Relaxed structures: amorphous Sn41Ga27In18Al14 oxide

A learned potential made each cell by melting and quenching, and DFT then relaxed it at 0 K.

A cell of the glass, with its volume free (Al5Ga10In7O63Sn15), relaxed in r2SCAN+rVV10:
100
Lattice="10.7752 0 0 0 10.7752 0 0 0 10.7752" pbc="T T T"
Ga 8.607 6.421 0.013
O 1.715 2.314 0.056
O 4.72 7.356 0.224
In 10.571 3.119 0.41
O 3.496 4.386 0.372
O 2.966 9.372 0.407
Ga 7.777 10.435 0.407
Sn 5.331 5.412 0.572
O 5.974 3.529 0.77
O 6.366 9.301 0.943
O 4.09 0.896 0.971
O 2.101 6.714 1.047
O 7.123 6.308 1.152
O 8.802 8.338 1.153
O 8.721 2.661 1.424
O 0.495 9.517 1.557
Ga 4.816 2.427 1.763
In 4.566 9.766 1.837
O 0.564 4.227 2.025
Ga 7.115 7.955 2.044
O 8.549 0.16 2.069
Sn 2.539 4.784 2.072
Ga 1.527 8.076 2.161
O 4.478 5.487 2.459
O 3.209 2.839 2.75
Al 8.025 1.743 2.845
Sn 9.632 9.291 2.777
O 6.153 2.034 3.005
O 3.176 8.479 3.023
O 5.63 7.699 3.188
O 0.164 7.762 3.432
Al 4.032 6.873 3.517
Ga 10.533 3.864 3.648
O 2.4 6.021 3.688
O 7.926 8.646 3.655
O 4.627 10.601 3.812
Al 2.443 1.802 4.042
O 9.003 2.902 3.959
O 1.915 0.084 4.367
O 9.898 10.431 4.447
O 1.077 2.793 4.492
O 7.629 0.954 4.586
Ga 3.261 9.515 4.675
Ga 0.996 6.669 4.787
Sn 5.603 1.326 4.921
O 10.626 5.201 4.879
Sn 6.46 7.781 5.038
O 3.656 1.933 5.341
O 4.347 7.401 5.268
O 7.94 6.569 5.397
O 1.757 8.332 5.491
Ga 8.328 10.179 5.591
O 6.486 9.737 5.656
Sn 0.487 9.797 5.715
Sn 8.402 2.476 5.852
O 6.502 3.01 5.963
In 1.084 3.971 6.247
O 1.841 5.894 6.358
O 9.46 8.859 6.547
O 3.724 9.893 6.454
O 4.649 5.027 6.691
O 8.759 0.754 6.874
O 9.961 3.204 6.869
O 5.356 0.841 7.009
O 1.012 0.312 7.091
Sn 3.015 0.99 7.083
Sn 3.55 6.575 7.07
Al 5.435 9.69 7.148
O 6.364 7.861 7.191
Sn 8.452 7.02 7.268
O 7.819 4.987 7.532
O 2.091 2.748 7.569
Sn 5.97 4.185 7.862
O 10.162 6.047 7.866
O 4.023 8.016 8.377
In 10.054 0.643 8.513
Sn 9.38 4.173 8.54
O 7.113 2.715 8.763
O 4.578 2.962 8.8
O 5.968 9.955 8.831
O 2.526 5.857 8.938
O 3.553 0.58 8.985
Sn 5.635 1.204 9.049
Al 0.628 6.233 9.178
O 1.188 7.982 9.15
O 8.073 7.418 9.256
In 2.642 3.696 9.372
O 5.745 5.589 9.366
In 6.031 7.851 9.364
O 9.532 2.349 9.539
O 0.486 4.406 9.485
O 8.897 10.124 9.764
O 0.705 10.668 9.821
Sn 2.93 7.616 10.105
O 8.568 4.578 10.352
In 10.455 8.866 10.401
Sn 2.397 0.458 10.622
O 10.397 6.713 10.62
Ga 7.585 2.901 10.703
O 6.728 1.147 10.767

A cell of the glass, with its volume free (Al5Ga10In7O63Sn15), relaxed in r2SCAN+rVV10:
100
Lattice="10.6809 0 0 0 10.6809 0 0 0 10.6809" pbc="T T T"
Ga 3.256 0.736 0.053
O 10.46 7.407 0.115
O 3.706 3.184 0.248
O 7.569 0.124 0.549
Ga 1.25 6.318 0.617
In 8.899 3.695 0.692
O 4.899 0.57 0.958
O 10.435 10.36 1.207
Ga 4.566 4.563 1.261
O 8.388 6.724 1.359
Sn 6.527 7.53 1.415
O 2.005 7.895 1.434
In 6.414 1.841 1.642
O 2.968 5.435 1.72
O 2.581 10.488 1.669
O 4.758 8.394 1.856
O 0.302 5.758 2.16
Ga 1.129 9.391 2.197
Sn 8.658 10.554 2.201
O 8.74 1.922 2.34
O 5.75 5.881 2.272
Ga 3.446 7.161 2.341
O 5.233 3.304 2.537
Al 9.7 6.901 2.56
O 7.487 8.874 2.59
Sn 4.397 10.296 2.612
O 0.741 2.967 2.849
O 8.276 4.328 2.767
O 6.389 0.443 3.205
O 10.484 8.387 3.216
O 3.69 1.311 3.636
In 1.707 5.064 3.661
Sn 9.583 3.201 3.913
O 8.538 6.765 3.944
O 1.127 10.42 3.861
Sn 1.708 1.652 4.03
Sn 6.865 5.398 3.967
O 3.05 6.701 4.048
Al 4.671 2.884 4.19
O 8.869 10.362 4.232
O 4.16 9.537 4.458
O 2.948 3.485 4.561
O 6.001 7.223 4.626
Sn 7.601 8.463 4.613
O 10.551 4.87 4.681
Ga 7.07 0.794 4.912
O 5.727 4.106 4.991
Ga 10.535 9.532 4.955
O 0.128 2.188 5.245
O 8.089 2.302 5.186
O 5.419 1.674 5.446
Ga 4.087 0.39 5.549
In 4.041 7.692 5.599
O 7.988 5.02 5.665
O 9.266 8.367 5.941
O 6.85 9.872 5.868
In 9.625 6.218 5.969
O 2.548 1.401 6.079
O 2.111 5.256 6.266
O 2.009 8.124 6.35
Sn 2.385 3.355 6.619
Sn 7.156 3.483 6.627
O 0.465 10.369 6.586
In 10.201 1.536 7.146
O 4.016 10.013 7.064
O 7.022 7.413 7.258
O 9.011 3.262 7.585
O 4.021 6.992 7.623
Sn 7.788 9.156 7.654
Sn 1.999 9.677 7.74
O 5.997 4.56 7.82
O 10.591 5.938 7.787
Sn 2.015 6.501 7.803
O 8.683 0.287 7.861
O 6.555 2.09 8.007
O 0.922 3.002 8.037
O 3.413 3.71 8.282
In 5.756 6.448 8.63
Al 4.719 10.519 8.619
Ga 9.975 4.409 8.678
O 1.417 8.085 8.836
O 6.403 10.124 8.827
O 9.041 8.375 9.018
O 4.4 1.438 9.228
Sn 5.224 3.3 9.242
O 0.427 10.337 9.272
Sn 7.654 1.1 9.428
O 3.223 9.963 9.437
Al 10.66 8.666 9.595
O 8.527 5.097 9.733
O 2.122 5.643 9.723
Sn 2.025 3.561 9.867
O 9.447 1.87 10.125
Ga 8.658 6.886 10.168
O 6.768 7.532 10.154
O 5.289 5.1 10.286
O 0.144 4.174 10.424
Al 0.119 0.824 10.528
O 6.916 2.778 10.546
O 1.635 1.686 10.556

A cell of the glass, with its volume free (Al6Ga10In6O63Sn15), relaxed in r2SCAN+rVV10:
100
Lattice="10.7727 0 0 0 10.7727 0 0 0 10.7727" pbc="T T T"
Sn 8.984 5.714 0.131
In 10.37 2.28 0.171
Ga 2.776 8.142 0.498
Al 8.366 8.677 0.554
Ga 6.889 2.136 0.707
O 3.749 4.32 0.813
O 4.069 6.833 0.811
O 3.727 9.699 0.943
O 5.94 0.465 0.98
Al 2.99 2.705 1.027
O 8.704 1.774 1.244
O 1.243 3.041 1.158
O 9.33 9.917 1.437
O 8.952 7.247 1.567
O 6.845 8.711 1.573
O 9.104 4.652 1.923
O 1.419 5.658 1.864
O 1.487 8.185 1.874
O 1.24 0.115 2.056
O 6.328 3.067 2.119
Ga 4.355 5.547 2.251
Al 8.748 0.526 2.445
O 3.516 1.752 2.426
Ga 2.987 10.697 2.416
Ga 5.918 10.053 2.506
O 6.239 5.787 2.557
Sn 0.08 9.437 2.744
In 0.161 4.377 2.91
Sn 7.524 7.333 3.056
Sn 7.582 4.137 3.18
Al 1.68 6.933 3.166
O 7.287 0.261 3.339
O 4.341 10.101 3.545
O 3.428 6.778 3.604
O 9.972 0.381 3.727
O 4.026 4.292 3.75
O 9.183 8.609 3.979
O 1.347 3.158 4.095
O 9.534 3.171 4.081
Sn 3.171 2.478 4.235
O 6.359 8.535 4.212
O 0.684 5.969 4.321
O 1.067 8.563 4.34
O 8.031 5.84 4.395
Ga 0.228 1.726 4.476
O 2.028 0.77 4.79
O 7.102 3.055 4.827
In 7.717 9.976 5.085
Sn 3.864 5.697 5.293
In 4.715 9.158 5.465
O 4.261 2.416 5.807
Al 5.714 3.354 5.813
Sn 10.434 8.58 5.811
O 5.615 5.099 5.946
In 8.771 3.029 6.157
Ga 7.724 6.197 6.227
O 10.58 1.815 6.272
Sn 0.611 5.745 6.307
O 9.632 6.799 6.342
O 6.121 10.545 6.283
Al 2.046 0.142 6.448
O 2.408 4.922 6.393
O 4.006 7.361 6.408
O 8.936 9.572 6.64
O 3.204 9.686 6.836
O 6.891 7.694 6.869
O 0.566 10.106 6.933
O 10.449 4.255 7.146
O 6.267 2.718 7.332
O 7.945 4.714 7.33
O 8.466 1.244 7.432
O 1.031 7.514 7.402
O 2.255 1.574 7.475
Sn 0.649 2.726 7.887
Sn 6.627 0.81 7.968
Ga 9.808 10.751 7.955
Sn 2.985 7.984 8.054
O 4.669 0.686 8.485
Sn 3.593 2.371 8.726
Sn 6.666 4.126 8.792
Sn 6.51 7.954 8.772
O 4.661 3.963 9.049
O 10.601 1.385 9.099
O 5.784 6.1 9.07
O 1.951 3.534 9.169
Ga 0.202 8.189 9.218
O 4.583 8.622 9.211
O 2.753 6.268 9.287
O 9.73 9.476 9.34
O 6.754 9.971 9.332
O 6.831 2.135 9.662
O 1.935 8.772 9.68
O 8.003 7.503 10.021
Ga 4.291 5.586 10.092
O 10.209 4.198 10.165
O 10.674 6.693 10.197
Sn 4.82 10.508 10.252
O 7.442 4.538 10.549
O 3.475 1.538 10.555
In 1.348 5.109 10.571

A cell of the glass, with its volume free (Al5Ga10In7O65Sn16), relaxed in r2SCAN+rVV10:
103
Lattice="10.764 0 0 0 10.764 0 0 0 10.764" pbc="T T T"
Sn 9.062 1.765 0.072
In 7.808 6.844 0.067
O 8.354 10.665 0.221
Sn 4.702 5.218 0.273
In 4.402 8.562 0.301
Ga 1.26 0.176 0.444
O 9.967 6.762 0.402
O 0.185 9.363 0.65
Ga 6.763 9.793 0.573
In 4.186 1.812 0.742
In 1.125 7.534 0.65
O 2.042 1.892 0.836
O 2.818 9.925 0.891
O 8.08 5.059 1.138
O 5.768 6.654 1.15
O 10.505 0.881 1.41
O 5.297 3.557 1.374
O 7.93 8.443 1.373
Ga 9.845 5.388 1.605
O 0.524 4.189 1.703
O 9.021 2.777 1.924
Sn 9.426 9.681 1.855
Sn 7.146 3.507 2.038
O 5.487 9.284 2.027
O 3.716 5.464 2.533
O 2.042 8.002 2.562
O 4.131 0.844 2.68
Sn 0.179 2.4 2.693
Sn 3.028 9.869 2.928
O 8.026 10.462 3.047
O 9.838 6.453 3.131
O 6.651 1.979 3.203
In 5.397 6.517 3.238
O 10.348 9.193 3.578
Ga 6.548 9.428 3.636
O 1.867 2.9 3.66
O 6.944 4.875 3.67
O 1.597 0.339 3.76
Al 5.091 1.344 4.102
O 9.962 1.516 4.173
Sn 3.127 4.453 4.166
In 0.724 7.5 4.216
O 6.898 7.641 4.163
Ga 7.955 1.139 4.376
O 4.104 8.903 4.362
O 4.673 3.074 4.485
Sn 8.424 6.202 4.552
O 6.214 0.092 4.782
O 1.662 5.725 4.855
Sn 0.011 10.523 5.024
O 9.714 4.664 5.119
O 4.691 5.572 5.11
Ga 2.181 1.719 5.164
Ga 6.18 3.915 5.321
O 3.756 0.774 5.482
O 7.659 2.647 5.558
O 9.601 7.45 5.636
O 1.42 9.115 5.627
O 8.874 10.744 5.757
O 2.343 3.485 6.006
Ga 0.617 4.761 6.102
O 7.515 5.267 6.203
Sn 3.463 9.541 6.191
Al 8.75 3.763 6.407
O 0.914 0.987 6.463
Ga 4.389 6.332 6.724
O 10.399 3.42 7.021
O 3.191 7.677 7.038
O 5.549 3.639 7.143
O 5.216 9.483 7.444
O 0.513 6.209 7.484
O 5.923 6.725 7.626
Sn 9.662 7.516 7.605
O 7.893 8.744 7.647
Sn 8.379 10.628 7.634
In 3.581 3.239 7.713
O 10.379 9.392 7.821
O 3.41 5.274 7.871
Al 7.079 5.386 8.039
O 2.926 10.379 7.978
O 8.031 3.805 8.102
O 6.672 0.811 8.161
Sn 0.28 1.996 8.213
Al 6.287 8.315 8.174
Al 1.279 9.783 8.444
Ga 4.837 0.139 8.629
Sn 2.198 6.609 8.639
O 9.225 1.263 8.691
O 1.835 3.051 8.737
Sn 6.506 2.768 8.844
O 8.373 6.463 8.754
O 4.571 1.959 9.112
O 0.901 0.425 9.408
O 1.551 8.32 9.384
O 6.099 4.808 9.542
O 6.354 8.42 9.939
O 10.434 2.974 10.058
O 3.698 6.87 10.193
O 1.395 5.685 10.257
O 5.146 10.638 10.517
O 3.438 3.828 10.559
O 7.202 2.433 10.713
Sn 1.47 3.715 10.656

A cell of the glass, with its volume free (Al5Ga10In7O63Sn15), relaxed in r2SCAN+rVV10:
100
Lattice="10.6943 0 0 0 10.6943 0 0 0 10.6943" pbc="T T T"
O 5.715 0.058 0.228
O 6.705 5.868 0.23
In 9.797 1.41 0.31
O 3.162 1.824 0.257
O 0.92 0.007 0.409
Ga 7.375 10.018 0.632
Ga 0.211 4.704 0.787
O 9.074 4.875 0.939
Sn 4.928 5.205 0.857
O 7.026 8.239 0.942
O 7.805 2.135 1.055
O 9.141 10.299 1.146
Sn 3.943 0.143 1.173
Sn 8.342 6.726 1.22
O 0.403 2.866 1.312
Ga 3.125 7.587 1.43
Ga 0.158 9.389 1.509
O 3.194 4.3 1.564
Sn 2.272 2.568 1.925
O 1.051 5.702 2.019
O 4.178 9.058 1.978
O 9.808 7.802 2.07
O 1.602 8.273 2.131
O 2.371 0.645 2.515
O 4.929 1.472 2.488
O 4.369 6.563 2.459
O 5.654 4.283 2.602
O 7.06 10.253 2.704
In 5.958 8.285 2.765
Sn 6.949 1.894 2.863
Al 0.508 7.06 2.927
O 7.308 6.532 2.991
O 0.024 10.101 3.249
Ga 8.836 10.14 3.386
Sn 3.749 4.864 3.516
O 8.785 1.283 3.607
O 2.982 3.025 3.82
O 7.844 3.592 3.778
Al 6.795 5.043 3.886
Al 1.483 0.134 4.046
O 10.656 4.529 4.239
Ga 4.309 1.714 4.288
Sn 9.739 2.835 4.357
O 2.65 6.131 4.631
O 0.725 1.673 4.699
O 0.202 7.211 4.681
O 6.11 1.529 4.759
O 5.829 8.112 4.823
O 8.783 8.9 4.811
O 3.156 0.481 5
O 5.168 5.056 4.96
O 1.576 9.527 5.277
O 7.634 5.794 5.398
Ga 7.543 7.666 5.42
Ga 10.586 8.91 5.626
Sn 0.888 5.591 5.674
In 4.335 6.991 5.717
O 4.158 2.518 6.237
O 9.132 2.989 6.296
Al 3.108 9.932 6.346
O 9.901 0.008 6.442
In 2.04 2.01 6.367
O 1.94 4.078 6.419
Sn 5.971 1.493 6.792
Sn 8.141 4.638 6.916
O 3.27 8.287 6.892
O 4.943 10.36 6.944
Ga 4.606 4.194 6.992
O 6.413 3.493 7.069
O 9.998 5.522 7.105
O 7.543 8.073 7.227
O 10.267 8.336 7.432
O 7.733 0.814 7.473
O 4.672 5.939 7.5
O 2.209 0.18 7.595
Sn 9.698 1.67 7.724
O 1.66 6.108 7.71
Sn 8.686 9.66 7.796
O 0.807 2.534 8.075
Al 1.588 4.228 8.255
O 3.315 3.786 8.589
O 5.246 1.447 8.727
O 7.713 5.229 8.706
Sn 10.641 6.767 8.719
In 3.304 7.163 8.696
O 10.09 0.07 9.041
Sn 5.262 10.089 9.001
In 6.999 7.192 9.145
O 5.164 8.113 9.103
Sn 1.427 10.108 9.26
O 9.079 2.615 9.416
O 7.384 9.632 9.367
O 1.37 8.11 9.526
Ga 4.221 2.621 9.665
O 0.647 4.976 9.689
O 9.095 7.293 9.936
O 3.375 10.007 9.991
O 5.498 3.663 10.429
In 7.623 3.825 10.363
O 3.577 6.508 10.68

A cell of the glass, with its volume free (Al5Ga10In7O63Sn15), relaxed in r2SCAN+rVV10:
100
Lattice="10.6625 0 0 0 10.6625 0 0 0 10.6625" pbc="T T T"
O 3.235 9.056 0.121
O 6.701 1.632 0.225
O 2.272 4.374 0.233
Al 6.398 10.547 0.174
In 8.333 5.531 0.356
O 7.833 9.59 0.509
Sn 2.018 2.382 0.753
O 0.021 2.28 0.914
O 9.243 7.601 0.964
O 1.136 6.851 1.062
In 1.484 9.047 1.105
O 3.945 1.855 1.232
Sn 4.639 8.059 1.173
Sn 5.636 3.014 1.315
O 5.378 9.938 1.51
O 7.302 4.175 1.612
O 4.104 6.286 1.901
O 1.617 0.41 1.968
O 9.568 5.167 2.106
O 6.461 7.312 2.056
In 2.333 5.273 2.242
Sn 7.967 8.788 2.328
Ga 10.367 6.757 2.438
In 3.761 0.148 2.51
Sn 10.408 1.348 2.612
O 1.996 3.259 2.734
O 3.01 8.71 2.727
O 4.754 4.02 2.929
O 9.08 10.556 2.894
Al 8.464 4.184 3.032
O 6.12 1.648 3.131
Sn 5.552 5.936 3.341
O 8.834 2.481 3.413
O 1.204 6.534 3.647
O 9.146 7.693 3.573
O 6.859 9.632 3.788
O 6.95 4.553 4.144
Sn 7.68 0.795 4.3
O 3.444 0.943 4.373
O 0.527 1.652 4.461
Sn 5.613 2.98 4.513
Sn 2.328 2.595 4.648
O 3.979 6.183 4.626
Sn 2.598 7.743 4.588
O 9.256 5.061 4.659
O 6.494 7.065 4.762
O 4.051 9.058 5.159
O 1.933 4.383 5.305
Sn 8.427 6.944 5.361
O 1.514 9.305 5.506
O 7.202 2.541 5.637
Sn 5.975 8.86 5.565
O 9.009 0.44 5.746
O 4.109 3.191 5.679
Al 8.231 3.986 5.741
O 6.192 0.171 5.899
Ga 2.954 10.507 5.881
In 0.316 5.268 5.995
O 10.189 7.169 6.24
O 7.897 8.675 6.244
Sn 10.544 1.476 6.461
O 2.187 6.923 6.499
O 1.926 1.566 6.555
O 9.702 3.346 6.551
In 3.551 5.144 6.559
O 7.774 5.428 6.682
Sn 0.775 8.33 7.281
O 3.885 0.256 7.411
Ga 8.53 10.094 7.355
O 5.471 8.21 7.456
O 10.439 10.17 7.565
Ga 5.74 0.436 7.71
O 5.2 5.308 7.904
O 0.531 4.915 8.017
Ga 3.327 1.982 8.13
O 7.61 0.844 8.184
O 3.028 3.803 8.204
Al 6.918 5.231 8.209
O 5.262 2.13 8.38
O 2.009 9.444 8.369
O 10.461 1.841 8.507
Ga 9.907 3.65 8.613
O 7.9 3.795 8.789
In 3.794 8.492 8.814
O 8.341 8.886 8.79
Ga 6.651 8.129 8.975
Ga 0.807 0.245 9.132
Ga 6.931 2.3 9.145
O 0.039 7.584 9.139
O 2.889 6.43 9.252
O 7.524 6.421 9.335
O 5.714 9.99 9.312
Ga 3.999 4.881 9.419
O 2.255 1.364 9.64
Sn 1.007 5.865 9.776
O 5.272 7.483 10.062
Al 9.439 8.651 10.142
O 10.047 4.697 10.195
O 5.342 4.178 10.417
O 0.007 9.912 10.526
